Relaxed structures from a DFT study of the etch step (*O)Si(OH)3 + H2O(g) + H2O(g) → *OH + H2O(g) + Si(OH)4(g) (H2O breaking the last Si-O back bond, with a second H2O as the proton's relay; once the site has reacted with 2 H2O) on α-cristobalite SiO2(101) with 4.9 single silanols per nm²

They can include metastable forms and reference structures, such as a clean host or a free molecule. Learned potentials proposed many of the starting structures, and made any amorphous part.

A slab (H18O65Si32), relaxed in r2SCAN+rVV10 with the first 40 atoms held:
115
Lattice="12.8567 0 0 -2.0524 12.6918 0 0 0 22.5" pbc="T T F"
H 7.08 2.814 6
H 3.353 5.987 6
H -0.375 9.16 6
H 8.755 12.333 6
H 1.73 0.184 6.474
H 10.859 3.357 6.474
H 7.132 6.53 6.474
H 3.405 9.703 6.474
O 5.86 1.102 7.332
O 2.133 4.275 7.332
O 11.262 7.448 7.332
O 7.535 10.621 7.332
Si 6.589 2.542 7.355
Si 2.862 5.715 7.355
Si -0.866 8.888 7.355
Si 8.264 12.061 7.355
Si 2.254 0.295 7.843
O 9.267 0.518 7.774
Si 11.383 3.467 7.843
O 5.539 3.691 7.774
Si 7.656 6.64 7.843
O 1.812 6.864 7.774
Si 3.929 9.813 7.843
O 10.941 10.037 7.774
O 0 2.816 7.898
O 9.129 5.989 7.898
O 5.402 9.162 7.898
O 1.675 12.335 7.898
Si 5.232 0.017 8.345
O 2.383 1.84 8.29
Si 1.505 3.19 8.345
O 11.512 5.013 8.29
Si 10.634 6.363 8.345
O 7.785 8.186 8.29
Si 6.907 9.536 8.345
O 4.058 11.358 8.29
O 7.806 2.577 8.414
O 4.078 5.75 8.414
O 0.351 8.923 8.414
O 9.481 12.096 8.414
Si 9.103 1.715 8.858
O 10.404 2.675 8.86
Si 5.379 4.891 8.854
O 6.679 5.846 8.863
Si 1.649 8.065 8.854
O 2.954 9.026 8.874
Si 10.783 11.24 8.853
O -0.771 12.194 8.863
O 5.252 0.674 9.814
O 1.521 3.843 9.817
O 10.638 7.001 9.827
O 6.906 10.162 9.829
O 8.913 1.129 10.349
O 5.193 4.306 10.352
O 1.447 7.503 10.354
O 10.619 10.676 10.357
O -0.001 2.228 11.225
Si 0.819 3.622 11.247
O 5.625 8.322 11.217
Si 4.596 0.494 11.271
O 9.082 5.462 11.289
Si 9.953 6.828 11.275
Si 6.242 9.825 11.259
H 4.178 10.667 11.268
O 1.939 11.679 11.333
O 3.427 1.592 11.517
O -0.174 4.854 11.561
O 9 8.09 11.588
O 5.047 10.865 11.636
Si 9.375 1.415 11.877
Si 5.645 4.447 11.899
Si 1.934 7.699 11.888
Si -1.765 10.944 11.886
O 9.566 3.008 12.111
O 3.41 7.083 12.082
O -0.276 10.372 12.143
O 10.828 0.773 12.166
O 7.126 3.85 12.16
O -1.675 12.516 12.226
O 2.064 9.265 12.272
O 5.717 0.773 12.373
Si 12.371 1.18 12.373
O 1.98 3.626 12.379
Si 8.665 4.321 12.366
O 5.732 5.98 12.372
O 11.121 6.811 12.399
Si 4.964 7.395 12.386
O 7.39 10.018 12.378
Si 1.28 10.67 12.434
Si 3.261 2.695 12.702
Si -0.41 5.944 12.737
Si 8.742 9.201 12.743
O 4.596 3.61 12.808
O 0.87 6.933 12.836
O 10.024 10.186 12.84
O 8.304 0.765 12.881
Si 6.833 0.589 13.535
H 4.894 11.094 13.745
O -0.234 1.865 13.83
O 5.106 8.144 13.815
O 8.876 4.887 13.874
O 1.487 11.316 13.909
O 2.883 1.978 14.113
O -0.753 5.195 14.139
H 0.67 1.792 14.17
H 9.781 4.862 14.213
H 5.99 8.22 14.195
O 8.392 8.496 14.165
H 2.396 11.333 14.247
H -0.369 4.325 14.293
O 4.574 11.842 14.264
H 3.348 1.176 14.373
H 6.39 2.577 14.44
H 8.942 7.771 14.472
O 6.544 1.668 14.705

A slab (H18O65Si32), relaxed in r2SCAN+rVV10 with the first 40 atoms held:
115
Lattice="12.8567 0 0 -2.0524 12.6918 0 0 0 22.5" pbc="T T F"
H 7.08 2.814 6
H 3.353 5.987 6
H -0.375 9.16 6
H 8.755 12.333 6
H 1.73 0.184 6.474
H 10.859 3.357 6.474
H 7.132 6.53 6.474
H 3.405 9.703 6.474
O 5.86 1.102 7.332
O 2.133 4.275 7.332
O 11.262 7.448 7.332
O 7.535 10.621 7.332
Si 6.589 2.542 7.355
Si 2.862 5.715 7.355
Si -0.866 8.888 7.355
Si 8.264 12.061 7.355
Si 2.254 0.295 7.843
O 9.267 0.518 7.774
Si 11.383 3.467 7.843
O 5.539 3.691 7.774
Si 7.656 6.64 7.843
O 1.812 6.864 7.774
Si 3.929 9.813 7.843
O 10.941 10.037 7.774
O 0 2.816 7.898
O 9.129 5.989 7.898
O 5.402 9.162 7.898
O 1.675 12.335 7.898
Si 5.232 0.017 8.345
O 2.383 1.84 8.29
Si 1.505 3.19 8.345
O 11.512 5.013 8.29
Si 10.634 6.363 8.345
O 7.785 8.186 8.29
Si 6.907 9.536 8.345
O 4.058 11.358 8.29
O 7.806 2.577 8.414
O 4.078 5.75 8.414
O 0.351 8.923 8.414
O 9.481 12.096 8.414
Si 5.381 4.895 8.847
Si 9.101 1.716 8.857
O 10.405 2.668 8.866
O 6.679 5.853 8.859
Si 1.65 8.064 8.852
O 2.951 9.022 8.86
Si 10.782 11.237 8.854
O -0.774 12.195 8.861
O 5.25 0.642 9.836
O 1.507 3.83 9.826
O 10.643 7.03 9.814
O 6.965 10.179 9.817
O 5.216 4.312 10.339
O 1.461 7.474 10.341
O 8.877 1.121 10.357
O 10.607 10.67 10.356
H 5.313 11.98 10.923
Si 6.221 9.983 11.232
Si 4.531 0.548 11.282
O -0.065 2.276 11.254
Si 0.79 3.651 11.256
O 9.069 5.519 11.26
Si 9.938 6.882 11.252
O 5.427 8.578 11.263
O 5.146 11.182 11.438
O 1.722 11.819 11.38
O 3.488 1.772 11.491
O -0.182 4.91 11.542
O 8.977 8.142 11.552
Si 9.344 1.478 11.881
Si 5.657 4.584 11.873
Si 1.915 7.745 11.874
Si 11.049 10.953 11.892
O 9.54 3.069 12.054
O 10.778 0.813 12.192
O 7.115 3.964 12.186
O 5.779 6.157 12.196
O 3.378 7.129 12.158
O 2.024 9.323 12.167
O -0.345 10.359 12.202
O -1.723 12.536 12.19
O 5.669 0.75 12.395
Si 12.334 1.197 12.38
O 1.916 3.638 12.421
Si 8.661 4.392 12.353
O 11.093 6.861 12.388
Si 4.927 7.513 12.385
O 7.345 10.048 12.396
Si 1.217 10.695 12.44
Si 3.299 2.843 12.705
Si -0.43 6.003 12.714
Si 8.698 9.222 12.731
O 4.548 3.863 12.794
O 0.837 7 12.83
O 9.957 10.229 12.846
O 8.255 0.883 12.908
Si 6.788 0.607 13.537
H 5.033 11.107 13.827
O -0.267 1.835 13.858
O 8.953 4.947 13.853
O 5.14 8.15 13.861
O 1.449 11.21 13.956
O 3.081 2.112 14.138
H 9.884 4.967 14.119
O -0.792 5.25 14.114
O 8.351 8.473 14.134
H 0.616 1.71 14.227
H 6.049 8.206 14.184
H -0.333 4.427 14.315
H 2.36 11.266 14.27
O 4.651 11.858 14.29
H 8.866 7.702 14.387
O 6.348 1.723 14.637
H 3.878 1.845 14.608
H 6.889 1.833 15.421

A slab (H18O65Si32), relaxed in r2SCAN+rVV10 with the first 40 atoms held:
115
Lattice="12.8567 0 0 -2.0524 12.6918 0 0 0 22.5" pbc="T T F"
H 7.08 2.814 6
H 3.353 5.987 6
H -0.375 9.16 6
H 8.755 12.333 6
H 1.73 0.184 6.474
H 10.859 3.357 6.474
H 7.132 6.53 6.474
H 3.405 9.703 6.474
O 5.86 1.102 7.332
O 2.133 4.275 7.332
O 11.262 7.448 7.332
O 7.535 10.621 7.332
Si 6.589 2.542 7.355
Si 2.862 5.715 7.355
Si -0.866 8.888 7.355
Si 8.264 12.061 7.355
Si 2.254 0.295 7.843
O 9.267 0.518 7.774
Si 11.383 3.467 7.843
O 5.539 3.691 7.774
Si 7.656 6.64 7.843
O 1.812 6.864 7.774
Si 3.929 9.813 7.843
O 10.941 10.037 7.774
O 0 2.816 7.898
O 9.129 5.989 7.898
O 5.402 9.162 7.898
O 1.675 12.335 7.898
Si 5.232 0.017 8.345
O 2.383 1.84 8.29
Si 1.505 3.19 8.345
O 11.512 5.013 8.29
Si 10.634 6.363 8.345
O 7.785 8.186 8.29
Si 6.907 9.536 8.345
O 4.058 11.358 8.29
O 7.806 2.577 8.414
O 4.078 5.75 8.414
O 0.351 8.923 8.414
O 9.481 12.096 8.414
Si 9.104 1.717 8.854
O 10.405 2.672 8.865
Si 5.378 4.893 8.852
O 6.679 5.847 8.862
Si 1.65 8.066 8.855
O 2.953 9.02 8.861
Si 10.782 11.238 8.855
O -0.774 12.196 8.86
O 5.27 0.656 9.826
O 1.508 3.849 9.815
O 10.632 7.015 9.821
O 6.951 10.166 9.824
O 8.896 1.117 10.348
O 5.197 4.31 10.351
O 1.453 7.506 10.355
O 10.614 10.675 10.359
H 5.279 11.926 11.011
O -0.034 2.275 11.244
Si 0.797 3.664 11.246
Si 6.22 9.938 11.243
Si 4.546 0.522 11.261
O 9.037 5.511 11.27
Si 9.923 6.868 11.259
O 5.476 8.504 11.276
O 1.756 11.778 11.316
O 3.46 1.712 11.468
O -0.189 4.906 11.543
O 5.099 11.092 11.46
O 8.976 8.138 11.558
Si 9.349 1.465 11.876
Si 5.626 4.531 11.896
Si 1.9 7.75 11.896
Si 11.053 10.963 11.895
O 9.522 3.059 12.064
O 10.794 0.829 12.196
O 7.095 3.929 12.211
O 3.363 7.129 12.161
O 2.016 9.319 12.245
O -0.333 10.383 12.205
O -1.718 12.544 12.199
O 5.72 6.089 12.277
O 5.664 0.741 12.387
Si 12.349 1.213 12.383
O 1.953 3.678 12.383
Si 8.644 4.379 12.363
O 11.076 6.84 12.396
Si 4.915 7.483 12.411
O 7.351 10.042 12.397
Si 1.23 10.716 12.428
Si 3.258 2.771 12.684
Si -0.443 5.989 12.724
Si 8.705 9.221 12.737
O 4.568 3.723 12.824
O 0.82 6.993 12.836
O 9.969 10.225 12.844
O 8.249 0.828 12.86
Si 6.791 0.639 13.547
O -0.238 1.871 13.847
O 8.914 4.937 13.863
O 5.114 8.146 13.875
H 5 11.155 13.886
O 1.481 11.354 13.904
O 2.895 2.01 14.075
O -0.795 5.229 14.12
O 8.361 8.482 14.143
H 0.672 1.806 14.169
H 9.833 4.93 14.164
H 6.016 8.209 14.213
H 2.386 11.318 14.245
H 3.367 1.207 14.317
H -0.36 4.391 14.31
O 4.603 11.912 14.326
H 6.263 2.637 14.379
H 8.906 7.745 14.432
O 6.484 1.751 14.677

A slab (H20O66Si32), relaxed in r2SCAN+rVV10 with the first 40 atoms held:
118
Lattice="12.8567 0 0 -2.0524 12.6918 0 0 0 22.5" pbc="T T F"
H 7.08 2.814 6
H 3.353 5.987 6
H -0.375 9.16 6
H 8.755 12.333 6
H 1.73 0.184 6.474
H 10.859 3.357 6.474
H 7.132 6.53 6.474
H 3.405 9.703 6.474
O 5.86 1.102 7.332
O 2.133 4.275 7.332
O 11.262 7.448 7.332
O 7.535 10.621 7.332
Si 6.589 2.542 7.355
Si 2.862 5.715 7.355
Si -0.866 8.888 7.355
Si 8.264 12.061 7.355
Si 2.254 0.295 7.843
O 9.267 0.518 7.774
Si 11.383 3.467 7.843
O 5.539 3.691 7.774
Si 7.656 6.64 7.843
O 1.812 6.864 7.774
Si 3.929 9.813 7.843
O 10.941 10.037 7.774
O 0 2.816 7.898
O 9.129 5.989 7.898
O 5.402 9.162 7.898
O 1.675 12.335 7.898
Si 5.232 0.017 8.345
O 2.383 1.84 8.29
Si 1.505 3.19 8.345
O 11.512 5.013 8.29
Si 10.634 6.363 8.345
O 7.785 8.186 8.29
Si 6.907 9.536 8.345
O 4.058 11.358 8.29
O 7.806 2.577 8.414
O 4.078 5.75 8.414
O 0.351 8.923 8.414
O 9.481 12.096 8.414
Si 9.111 1.72 8.846
Si 1.648 8.061 8.846
Si 10.775 11.238 8.847
O 10.407 2.682 8.863
Si 5.379 4.892 8.854
O 6.68 5.848 8.863
O 2.948 9.022 8.866
O -0.771 12.186 8.865
O 1.538 3.921 9.773
O 10.673 7.013 9.819
O 6.928 10.161 9.831
O 5.199 0.573 9.882
O 8.965 1.135 10.342
O 1.44 7.445 10.323
O 10.531 10.671 10.335
O 5.222 4.299 10.353
O 0.331 2.142 11.208
Si 0.92 3.646 11.225
O 9.2 5.371 11.227
Si 4.521 0.463 11.348
Si 10.005 6.777 11.262
O 5.505 8.473 11.261
Si 6.268 9.902 11.284
O 1.677 11.744 11.492
O 3.491 1.701 11.579
O -0.209 4.747 11.579
O 9.005 7.989 11.605
O 5.183 11.043 11.667
Si 9.567 1.384 11.826
Si 1.952 7.618 11.845
Si 11.075 10.835 11.847
Si 5.725 4.502 11.88
H 5.558 11.924 11.861
O 11.064 0.81 11.955
O 3.426 7.003 12.042
O -0.343 10.107 11.963
O 7.197 3.881 12.139
O 9.627 2.956 12.201
O 2.065 9.189 12.221
O -1.537 12.385 12.241
Si 12.598 1.113 12.317
O 2.108 3.836 12.3
O 5.828 6.062 12.262
Si 8.743 4.297 12.352
O 11.162 6.767 12.394
Si 4.952 7.419 12.366
O 7.441 9.938 12.396
Si 1.158 10.508 12.383
O 5.62 0.583 12.531
Si 3.32 2.856 12.721
Si -0.39 5.875 12.732
O 8.615 0.524 12.804
O 0.906 6.844 12.811
Si 8.766 9.099 12.764
O 10.029 10.111 12.843
O 4.703 3.696 12.85
H 4.748 11.048 13.542
H 8.237 0.94 13.601
O -0.085 1.798 13.783
O 8.954 4.937 13.836
O 5.025 8.058 13.85
O 1.218 10.93 13.974
Si 5.87 0.276 14.113
H 0.831 1.848 14.109
O 2.829 2.26 14.143
H 9.863 4.917 14.169
O -0.739 5.158 14.153
H 5.891 8.247 14.229
O 8.46 8.379 14.187
H -0.345 4.296 14.325
H 8.807 7.494 14.332
O 4.428 11.499 14.34
H 1.534 10.223 14.546
H 3.432 1.631 14.601
H 6.662 2.331 14.557
O 6.911 1.409 14.678
H 1.848 12.342 14.783
O 4.487 0.411 14.977

A slab (H20O66Si32), relaxed in r2SCAN+rVV10 with the first 40 atoms held:
118
Lattice="12.8567 0 0 -2.0524 12.6918 0 0 0 22.5" pbc="T T F"
H 7.08 2.814 6
H 3.353 5.987 6
H -0.375 9.16 6
H 8.755 12.333 6
H 1.73 0.184 6.474
H 10.859 3.357 6.474
H 7.132 6.53 6.474
H 3.405 9.703 6.474
O 5.86 1.102 7.332
O 2.133 4.275 7.332
O 11.262 7.448 7.332
O 7.535 10.621 7.332
Si 6.589 2.542 7.355
Si 2.862 5.715 7.355
Si -0.866 8.888 7.355
Si 8.264 12.061 7.355
Si 2.254 0.295 7.843
O 9.267 0.518 7.774
Si 11.383 3.467 7.843
O 5.539 3.691 7.774
Si 7.656 6.64 7.843
O 1.812 6.864 7.774
Si 3.929 9.813 7.843
O 10.941 10.037 7.774
O 0 2.816 7.898
O 9.129 5.989 7.898
O 5.402 9.162 7.898
O 1.675 12.335 7.898
Si 5.232 0.017 8.345
O 2.383 1.84 8.29
Si 1.505 3.19 8.345
O 11.512 5.013 8.29
Si 10.634 6.363 8.345
O 7.785 8.186 8.29
Si 6.907 9.536 8.345
O 4.058 11.358 8.29
O 7.806 2.577 8.414
O 4.078 5.75 8.414
O 0.351 8.923 8.414
O 9.481 12.096 8.414
Si 9.109 1.719 8.843
Si 10.772 11.235 8.843
O 10.409 2.679 8.865
Si 5.38 4.892 8.853
O 6.682 5.847 8.864
Si 1.65 8.064 8.853
O 2.951 9.022 8.862
O -0.778 12.19 8.867
O 1.512 3.898 9.788
O 10.679 7.018 9.817
O 6.94 10.17 9.825
O 5.216 0.589 9.875
O 8.947 1.131 10.335
O 1.473 7.47 10.343
O 10.503 10.637 10.313
O 5.231 4.294 10.354
O 9.257 5.345 11.226
Si 4.536 0.44 11.338
O 0.353 2.18 11.349
Si 0.945 3.679 11.269
Si 10.021 6.772 11.261
O 5.554 8.463 11.258
Si 6.293 9.903 11.281
O 1.701 11.727 11.442
O 3.506 1.691 11.57
O -0.162 4.787 11.646
O 8.992 7.957 11.611
O 5.2 11.034 11.666
Si 9.583 1.354 11.806
Si 11.104 10.769 11.805
O 11.078 0.752 11.876
Si 5.768 4.495 11.871
Si 1.993 7.688 11.865
O -0.316 10.052 11.852
H 5.574 11.91 11.873
O 7.241 3.873 12.112
O 3.459 7.045 12.066
O 9.67 2.922 12.192
O 2.103 9.25 12.237
O -1.524 12.33 12.186
Si 12.599 1.036 12.3
O 2.177 3.862 12.299
Si 8.791 4.268 12.343
O 5.849 6.05 12.26
O 11.177 6.794 12.392
Si 4.996 7.424 12.375
O 7.477 9.955 12.381
Si 1.134 10.538 12.398
O 5.626 0.57 12.531
Si 3.381 2.86 12.687
O 8.674 0.497 12.822
Si -0.352 5.957 12.761
O 0.948 6.904 12.828
Si 8.779 9.088 12.757
O 10.072 10.063 12.831
O 4.769 3.666 12.855
H 8.221 0.942 13.568
H 4.777 11.009 13.557
O -0.043 1.627 13.823
O 8.993 4.893 13.834
O 5.122 8.057 13.857
O 0.931 10.985 13.923
Si 5.902 0.247 14.109
H 2.047 2.021 14.234
O 2.986 2.252 14.16
H 9.899 4.891 14.171
O -0.718 5.308 14.212
H 6.002 8.219 14.215
O 8.441 8.393 14.186
O 4.513 11.501 14.348
H 8.858 7.551 14.391
H 1.532 11.587 14.4
H 12.512 1.062 14.54
H 6.686 2.319 14.495
O 6.956 1.405 14.628
H -0.058 4.767 14.652
H 3.939 1.03 14.845
O 4.531 0.262 14.98

A slab (H20O66Si32), relaxed in r2SCAN+rVV10 with the first 40 atoms held:
118
Lattice="12.8567 0 0 -2.0524 12.6918 0 0 0 22.5" pbc="T T F"
H 7.08 2.814 6
H 3.353 5.987 6
H -0.375 9.16 6
H 8.755 12.333 6
H 1.73 0.184 6.474
H 10.859 3.357 6.474
H 7.132 6.53 6.474
H 3.405 9.703 6.474
O 5.86 1.102 7.332
O 2.133 4.275 7.332
O 11.262 7.448 7.332
O 7.535 10.621 7.332
Si 6.589 2.542 7.355
Si 2.862 5.715 7.355
Si -0.866 8.888 7.355
Si 8.264 12.061 7.355
Si 2.254 0.295 7.843
O 9.267 0.518 7.774
Si 11.383 3.467 7.843
O 5.539 3.691 7.774
Si 7.656 6.64 7.843
O 1.812 6.864 7.774
Si 3.929 9.813 7.843
O 10.941 10.037 7.774
O 0 2.816 7.898
O 9.129 5.989 7.898
O 5.402 9.162 7.898
O 1.675 12.335 7.898
Si 5.232 0.017 8.345
O 2.383 1.84 8.29
Si 1.505 3.19 8.345
O 11.512 5.013 8.29
Si 10.634 6.363 8.345
O 7.785 8.186 8.29
Si 6.907 9.536 8.345
O 4.058 11.358 8.29
O 7.806 2.577 8.414
O 4.078 5.75 8.414
O 0.351 8.923 8.414
O 9.481 12.096 8.414
Si 9.108 1.721 8.845
Si 10.776 11.237 8.848
O 10.408 2.679 8.864
Si 5.379 4.893 8.852
O 6.68 5.847 8.863
Si 1.651 8.066 8.852
O 2.952 9.02 8.864
O -0.775 12.19 8.864
O 1.526 3.864 9.81
O 10.653 7.017 9.818
O 6.923 10.158 9.831
O 5.247 0.604 9.854
O 8.942 1.143 10.345
O 5.203 4.306 10.348
O 10.544 10.658 10.336
O 1.456 7.495 10.352
O 9.135 5.404 11.222
O 5.469 8.468 11.245
Si 4.467 0.446 11.259
O 0.152 2.183 11.254
Si 0.874 3.632 11.26
Si 9.953 6.803 11.25
Si 6.199 9.916 11.256
O 1.61 11.728 11.267
O 3.451 1.709 11.412
O -0.181 4.81 11.588
O 8.958 8.03 11.572
O 5.075 11.037 11.56
H 5.397 11.94 11.697
Si 9.47 1.414 11.848
Si 5.668 4.5 11.887
Si 1.914 7.707 11.891
Si 11.028 10.854 11.866
O 10.935 0.795 12.096
O -0.386 10.163 12.077
O 9.573 2.989 12.191
O 7.147 3.907 12.156
O 3.379 7.094 12.154
O -1.626 12.418 12.224
O 5.743 6.058 12.284
O 2.01 9.274 12.279
Si 12.486 1.122 12.363
O 2.035 3.701 12.389
Si 8.69 4.334 12.36
O 11.106 6.79 12.387
Si 4.933 7.452 12.394
O 7.357 9.982 12.392
Si 1.137 10.627 12.354
O 5.446 0.601 12.54
Si 3.312 2.74 12.661
Si -0.423 5.935 12.732
Si 8.687 9.13 12.736
O 8.434 0.628 12.798
O 4.64 3.657 12.817
O 0.847 6.928 12.831
O 9.95 10.14 12.837
H 3.681 12.531 13.073
O 8.933 4.998 13.826
O 1.335 11.356 13.802
O -0.159 1.753 13.852
O 5.142 8.123 13.857
O 2.932 1.942 14.032
H 6.524 2.226 14.12
O 8.348 8.377 14.138
H 3.396 1.111 14.196
H 0.758 1.741 14.165
H 9.843 4.967 14.154
O -0.782 5.217 14.152
H 6.049 8.158 14.188
H 5.183 11.078 14.213
H 8.739 7.511 14.296
Si 7.933 0.527 14.355
H -0.31 4.41 14.377
O 4.849 11.953 14.438
H 1.45 10.799 14.575
O 7.151 1.88 14.765
O 9.165 0.247 15.362
H 9.91 0.85 15.387

A slab (H24O68Si32), relaxed in r2SCAN+rVV10 with the first 40 atoms held:
124
Lattice="12.8567 0 0 -2.0524 12.6918 0 0 0 25" pbc="T T F"
H 7.08 2.814 6
H 3.353 5.987 6
H -0.375 9.16 6
H 8.755 12.333 6
H 1.73 0.184 6.474
H 10.859 3.357 6.474
H 7.132 6.53 6.474
H 3.405 9.703 6.474
O 5.86 1.102 7.332
O 2.133 4.275 7.332
O 11.262 7.448 7.332
O 7.535 10.621 7.332
Si 6.589 2.542 7.355
Si 2.862 5.715 7.355
Si -0.866 8.888 7.355
Si 8.264 12.061 7.355
Si 2.254 0.295 7.843
O 9.267 0.518 7.774
Si 11.383 3.467 7.843
O 5.539 3.691 7.774
Si 7.656 6.64 7.843
O 1.812 6.864 7.774
Si 3.929 9.813 7.843
O 10.941 10.037 7.774
O 0 2.816 7.898
O 9.129 5.989 7.898
O 5.402 9.162 7.898
O 1.675 12.335 7.898
Si 5.232 0.017 8.345
O 2.383 1.84 8.29
Si 1.505 3.19 8.345
O 11.512 5.013 8.29
Si 10.634 6.363 8.345
O 7.785 8.186 8.29
Si 6.907 9.536 8.345
O 4.058 11.358 8.29
O 7.806 2.577 8.414
O 4.078 5.75 8.414
O 0.351 8.923 8.414
O 9.481 12.096 8.414
Si 9.111 1.719 8.847
Si 5.377 4.893 8.846
Si 1.648 8.061 8.847
Si 10.776 11.239 8.846
O 10.405 2.684 8.863
O 6.681 5.845 8.865
O 2.95 9.019 8.865
O -0.772 12.188 8.864
O 1.544 3.922 9.774
O 10.661 7.007 9.825
O 6.94 10.154 9.833
O 5.211 0.576 9.881
O 8.967 1.121 10.337
O 5.192 4.299 10.34
O 1.449 7.437 10.323
O 10.538 10.672 10.335
O 0.321 2.16 11.205
Si 0.928 3.655 11.23
O 9.209 5.398 11.285
Si 10.017 6.801 11.284
O 5.512 8.489 11.295
Si 6.286 9.911 11.286
Si 4.553 0.463 11.359
O 1.713 11.749 11.511
O 3.528 1.71 11.588
O -0.188 4.768 11.586
O 9.03 8.021 11.633
O 5.206 11.066 11.646
Si 9.575 1.37 11.82
Si 1.963 7.632 11.842
Si -1.741 10.85 11.835
H 5.587 11.948 11.832
O 11.074 0.798 11.944
Si 5.724 4.499 11.851
O -0.31 10.119 11.936
O 3.435 6.999 12.048
O 7.193 3.862 12.063
O 9.641 2.951 12.162
O 5.85 6.059 12.245
O 2.099 9.2 12.195
O -1.505 12.404 12.216
Si 12.606 1.115 12.308
O 2.113 3.822 12.313
Si 8.73 4.266 12.332
O 11.184 6.791 12.406
Si 4.961 7.406 12.365
O 7.452 9.953 12.401
Si 1.182 10.516 12.415
O 5.665 0.602 12.529
Si 3.337 2.853 12.732
Si -0.37 5.894 12.742
O 8.63 0.52 12.806
O 0.927 6.86 12.821
Si 8.796 9.15 12.776
O 10.068 10.145 12.846
O 4.702 3.738 12.858
H 4.706 11.043 13.366
H 8.22 0.919 13.607
O -0.088 1.79 13.78
O 8.856 4.816 13.87
O 5.031 8 13.879
O 1.212 10.885 13.995
Si 5.897 0.239 14.11
H 0.818 1.815 14.128
O 2.881 2.259 14.163
H 9.754 4.866 14.226
O -0.726 5.179 14.161
O 8.466 8.481 14.219
O 4.393 11.404 14.219
H -0.318 4.326 14.346
H 5.902 8.18 14.253
H 3.472 1.596 14.593
H 9.137 7.948 14.649
H 1.725 10.225 14.56
O 6.993 1.249 14.729
H 1.849 12.283 14.722
H 5.786 4.054 14.779
O 4.498 0.347 14.947
H 7.308 4.262 14.924
H 6.788 2.196 14.965
H 3.17 8.618 15.1
H 3.563 10.085 15.163
O 6.552 3.777 15.294
O 2.852 9.468 15.423

A slab (H24O68Si32), relaxed in r2SCAN+rVV10 with the first 40 atoms held:
124
Lattice="12.8567 0 0 -2.0524 12.6918 0 0 0 25" pbc="T T F"
H 7.08 2.814 6
H 3.353 5.987 6
H -0.375 9.16 6
H 8.755 12.333 6
H 1.73 0.184 6.474
H 10.859 3.357 6.474
H 7.132 6.53 6.474
H 3.405 9.703 6.474
O 5.86 1.102 7.332
O 2.133 4.275 7.332
O 11.262 7.448 7.332
O 7.535 10.621 7.332
Si 6.589 2.542 7.355
Si 2.862 5.715 7.355
Si -0.866 8.888 7.355
Si 8.264 12.061 7.355
Si 2.254 0.295 7.843
O 9.267 0.518 7.774
Si 11.383 3.467 7.843
O 5.539 3.691 7.774
Si 7.656 6.64 7.843
O 1.812 6.864 7.774
Si 3.929 9.813 7.843
O 10.941 10.037 7.774
O 0 2.816 7.898
O 9.129 5.989 7.898
O 5.402 9.162 7.898
O 1.675 12.335 7.898
Si 5.232 0.017 8.345
O 2.383 1.84 8.29
Si 1.505 3.19 8.345
O 11.512 5.013 8.29
Si 10.634 6.363 8.345
O 7.785 8.186 8.29
Si 6.907 9.536 8.345
O 4.058 11.358 8.29
O 7.806 2.577 8.414
O 4.078 5.75 8.414
O 0.351 8.923 8.414
O 9.481 12.096 8.414
Si 9.111 1.718 8.847
Si 5.377 4.893 8.846
Si 1.648 8.061 8.846
Si 10.777 11.239 8.846
O 10.404 2.684 8.863
O 6.68 5.846 8.866
O 2.951 9.019 8.866
O -0.772 12.189 8.863
O 1.546 3.925 9.773
O 10.657 7.007 9.826
O 6.938 10.153 9.834
O 5.212 0.577 9.88
O 8.969 1.116 10.336
O 5.192 4.3 10.341
O 1.446 7.435 10.32
O 10.546 10.67 10.335
O 0.315 2.166 11.199
Si 0.927 3.659 11.228
O 9.204 5.407 11.297
Si 10.016 6.808 11.288
O 5.513 8.487 11.298
Si 6.285 9.911 11.288
Si 4.556 0.464 11.359
O 1.716 11.749 11.506
O 3.528 1.708 11.588
O -0.185 4.774 11.585
O 9.034 8.032 11.639
O 5.202 11.063 11.648
Si 9.578 1.371 11.818
Si 1.965 7.631 11.837
Si -1.734 10.857 11.834
H 5.579 11.948 11.827
O 11.076 0.797 11.944
Si 5.724 4.495 11.852
O -0.305 10.122 11.948
O 3.435 6.993 12.037
O 7.192 3.858 12.062
O 9.645 2.955 12.15
O 5.851 6.056 12.248
O 2.106 9.199 12.184
O -1.496 12.412 12.205
Si 12.607 1.119 12.304
O 2.112 3.82 12.311
Si 8.729 4.265 12.334
O 11.188 6.798 12.404
Si 4.959 7.4 12.361
O 7.45 9.953 12.404
Si 1.193 10.516 12.414
O 5.668 0.6 12.528
Si 3.335 2.851 12.731
Si -0.368 5.899 12.742
O 8.633 0.528 12.809
O 0.93 6.864 12.821
Si 8.801 9.164 12.78
O 10.07 10.161 12.846
O 4.7 3.736 12.857
H 4.729 11.063 13.391
H 8.228 0.938 13.605
O -0.081 1.79 13.776
O 8.849 4.801 13.876
O 5.016 7.993 13.878
O 1.243 10.881 13.995
Si 5.906 0.262 14.113
H 0.827 1.818 14.121
O 2.876 2.258 14.161
H 9.746 4.884 14.228
O -0.728 5.187 14.16
O 8.485 8.503 14.23
O 4.428 11.437 14.241
H 5.882 8.18 14.259
H -0.312 4.341 14.357
H 3.469 1.598 14.595
H 1.766 10.222 14.55
O 6.988 1.291 14.722
H 9.198 8.089 14.719
H 1.864 12.285 14.72
H 5.783 4.1 14.793
O 4.504 0.356 14.947
H 7.31 4.288 14.926
H 6.777 2.237 14.961
H 3.262 8.65 15.019
H 3.585 10.116 15.206
O 6.55 3.811 15.301
O 2.895 9.455 15.405
